Relaxed structures: I4/mcm CuAl2(211) on Fm-3m TiC(100)

2 cells of CuAl2(211) on 8 of TiC(100), with [11-3] along [010]; the film is strained by +3.7% and −1.8% in the plane and −0.9% along its normal. The learned potential PET-MAD placed the film on the substrate, for up to three pairs of terminations. DFT then relaxed up to 6 Å on each side of the interface, with the rest of the substrate held and the rest of the film rigid, and the same atoms of each slab alone.

The interface (40 Al, 48 C, 20 Cu and 48 Ti atoms), relaxed in r2SCAN+rVV10:
156
Lattice="-6.1178 6.1178 0 -3.0589 -9.1767 0 0 0 36" pbc="T T F"
C -3.06 -6.118 6.561
C -6.119 -3.059 6.561
C -3.06 -3.059 6.561
C -6.119 0 6.561
C -3.06 0 6.561
C -0.001 0 6.561
C -6.119 3.059 6.561
C -3.06 3.059 6.561
Ti -4.59 -4.588 6.662
Ti -1.531 -4.588 6.662
Ti -7.649 -1.529 6.662
Ti -4.59 -1.529 6.662
Ti -1.531 -1.529 6.662
Ti -4.59 1.53 6.662
Ti -1.531 1.53 6.662
Ti -4.59 4.589 6.662
C -4.59 -4.589 8.734
C -1.531 -4.589 8.734
C -7.649 -1.53 8.734
C -4.59 -1.53 8.734
C -1.531 -1.53 8.734
C -4.59 1.529 8.734
C -1.531 1.529 8.734
C -4.59 4.588 8.734
Ti -3.06 -6.116 8.751
Ti -6.119 -3.057 8.751
Ti -3.06 -3.057 8.751
Ti -6.119 0.002 8.751
Ti -3.06 0.002 8.751
Ti -0.001 0.002 8.751
Ti -6.119 3.061 8.751
Ti -3.06 3.061 8.751
C -3.059 -6.119 10.888
Ti -4.589 -4.586 10.895
Ti -1.531 -4.586 10.895
C -6.118 -3.06 10.888
C -3.059 -3.06 10.888
Ti -7.648 -1.527 10.895
Ti -4.589 -1.527 10.895
Ti -1.53 -1.527 10.895
C -6.118 -0.001 10.888
C -3.059 -0.001 10.888
C 0 -0.001 10.888
Ti -4.589 1.532 10.895
Ti -1.531 1.532 10.895
C -6.118 3.058 10.888
C -3.059 3.058 10.888
Ti -4.589 4.591 10.895
Ti -3.058 -6.118 13.046
Ti -6.12 -3.063 13.038
Ti -3.057 -3.064 13.041
Ti -6.12 0 13.04
Ti -3.058 0.002 13.036
Ti -0.001 -0.001 13.042
Ti -6.117 3.059 13.045
Ti -3.058 3.058 13.046
C -4.586 -4.591 13.062
C -1.532 -4.588 13.058
C -7.648 -1.529 13.06
C -4.589 -1.529 13.054
C -1.527 -1.528 13.059
C -4.589 1.531 13.062
C -1.53 1.53 13.056
C -4.587 4.587 13.053
Ti -4.579 -7.639 15.191
C -3.055 -6.12 15.243
Ti -4.583 -4.597 15.183
C -9.173 -3.06 15.232
C -6.11 -3.061 15.205
C -3.058 -3.06 15.226
Ti -7.653 -1.53 15.179
Ti -4.588 -1.533 15.163
Ti -1.528 -1.533 15.174
C -6.121 -0.002 15.223
C -3.065 -0.004 15.221
Ti -7.644 1.53 15.191
Ti -4.596 1.529 15.176
C -6.118 3.054 15.232
C -3.055 3.054 15.241
Ti -4.583 4.582 15.189
Ti -6.093 -3.053 17.238
Ti -3.085 -0.012 17.246
Ti -3.032 -6.092 17.342
Ti -3.062 -3.054 17.276
Ti -6.131 -0.021 17.266
Ti -6.113 3.068 17.301
Ti -3.064 3.05 17.323
C -4.587 4.573 17.343
Ti -6.103 6.094 17.295
C -4.572 -4.574 17.432
C -1.532 -4.577 17.392
C -7.62 -1.53 17.422
C -4.589 -1.531 17.387
C -1.536 -1.527 17.383
C -4.599 1.507 17.427
C -1.53 1.529 17.355
Al -4.441 -7.716 19.281
Cu -7.392 -4.423 19.271
Cu -7.459 1.896 19.344
Al -4.826 -4.24 19.429
Al -7.336 -1.864 19.407
Cu -4.49 -1.548 19.447
Al -1.86 -1.399 19.362
Al -4.893 1.163 19.404
Al -2.76 -5.88 20.33
Al -3.26 2.863 20.415
Cu -6.115 5.957 20.47
Al -6.019 3.459 20.582
Cu -6.281 -0.312 21.018
Al -2.891 -3.106 21.229
Al -3.737 -0.15 21.658
Cu -1.607 1.333 21.676
Al -7.227 -4.158 21.847
Al -4.551 -5.272 22.151
Al -8.271 -1.573 22.189
Al -5.347 -2.369 22.369
Al -5.717 1.646 22.447
Al -1.163 -1.036 22.497
Cu -1.982 -5.184 22.609
Cu -3.429 2.514 22.793
Cu -5.322 3.803 23.736
Cu -3.696 -3.798 23.821
Al -6.364 -0.354 24.074
Al -1.701 1.246 24.146
Al -7.922 -2.93 24.376
Al -3.333 -1.4 24.376
Al -5.921 -4.998 24.507
Al -1.332 -3.468 24.507
Al -2.924 -6.114 24.797
Al -4.454 1.533 24.797
Cu -5.498 -2.566 24.998
Cu -0.91 -1.037 24.998
Cu -7.265 -1.309 26.177
Cu -2.677 0.221 26.177
Al -3.709 -3.861 26.384
Al -5.238 3.786 26.384
Al -5.298 -6.511 26.616
Al -6.828 1.137 26.616
Al -3.297 -8.575 26.752
Al -4.826 -0.928 26.752
Al -6.421 -3.552 27.089
Al -1.833 -2.022 27.089
Cu -2.907 -6.11 27.299
Cu -4.437 1.538 27.299
Cu -4.666 -4.847 28.559
Cu -6.195 2.801 28.559
Al -7.523 -1.483 28.771
Al -2.935 0.047 28.771
Al -2.249 -4.378 28.917
Al -3.779 3.269 28.917
Al -4.353 -2.369 29.033
Al -5.882 5.279 29.033
Al -4.125 -7.241 29.161
Al -5.655 0.406 29.161
Cu -6.517 -3.565 29.549
Cu -1.928 -2.035 29.549

The strained slab of I4/mcm CuAl2(211) alone (40 Al and 20 Cu atoms), relaxed in r2SCAN+rVV10:
60
Lattice="-6.1178 6.1178 0 -3.0589 -9.1767 0 0 0 24" pbc="T T F"
Cu -7.285 -4.334 6.906
Cu -2.697 -2.805 6.906
Al -3.516 -6.77 7.269
Al -5.045 0.877 7.269
Al -4.871 -3.997 7.405
Al -6.967 -1.962 7.436
Al -2.379 -0.433 7.436
Al -6.4 3.651 7.405
Al -1.663 -4.88 7.614
Al -3.193 2.768 7.614
Cu -9.122 -3.061 7.869
Cu -4.534 -1.532 7.869
Cu -6.297 -0.281 9.102
Cu -1.709 1.249 9.102
Al -7.383 -4.365 9.366
Al -2.794 -2.836 9.366
Al -4.411 -5.484 9.713
Al -5.94 2.163 9.713
Al -8.474 -1.446 9.84
Al -3.886 0.084 9.84
Al -5.494 -2.511 10.064
Al -0.906 -0.981 10.064
Cu -1.971 -5.092 10.22
Cu -3.5 2.555 10.22
Cu -3.734 -3.855 11.439
Cu -5.264 3.792 11.439
Al -6.337 -0.307 11.628
Al -1.748 1.222 11.628
Al -7.907 -2.94 11.938
Al -3.318 -1.411 11.938
Al -5.906 -5.008 12.069
Al -1.317 -3.479 12.069
Al -2.909 -6.125 12.359
Al -4.439 1.522 12.359
Cu -5.483 -2.576 12.56
Cu -0.895 -1.047 12.56
Cu -7.25 -1.319 13.739
Cu -2.662 0.21 13.739
Al -3.694 -3.872 13.945
Al -5.223 3.775 13.945
Al -5.283 -6.521 14.178
Al -6.813 1.126 14.178
Al -3.282 -8.586 14.313
Al -4.811 -0.938 14.313
Al -6.407 -3.562 14.651
Al -1.818 -2.033 14.651
Cu -2.892 -6.12 14.861
Cu -4.422 1.527 14.861
Cu -4.651 -4.857 16.121
Cu -6.18 2.79 16.121
Al -7.508 -1.493 16.333
Al -2.92 0.036 16.333
Al -2.234 -4.389 16.479
Al -3.764 3.258 16.479
Al -4.338 -2.379 16.595
Al -5.867 5.268 16.595
Al -4.11 -7.252 16.723
Al -5.64 0.395 16.723
Cu -6.502 -3.575 17.111
Cu -1.913 -2.046 17.111
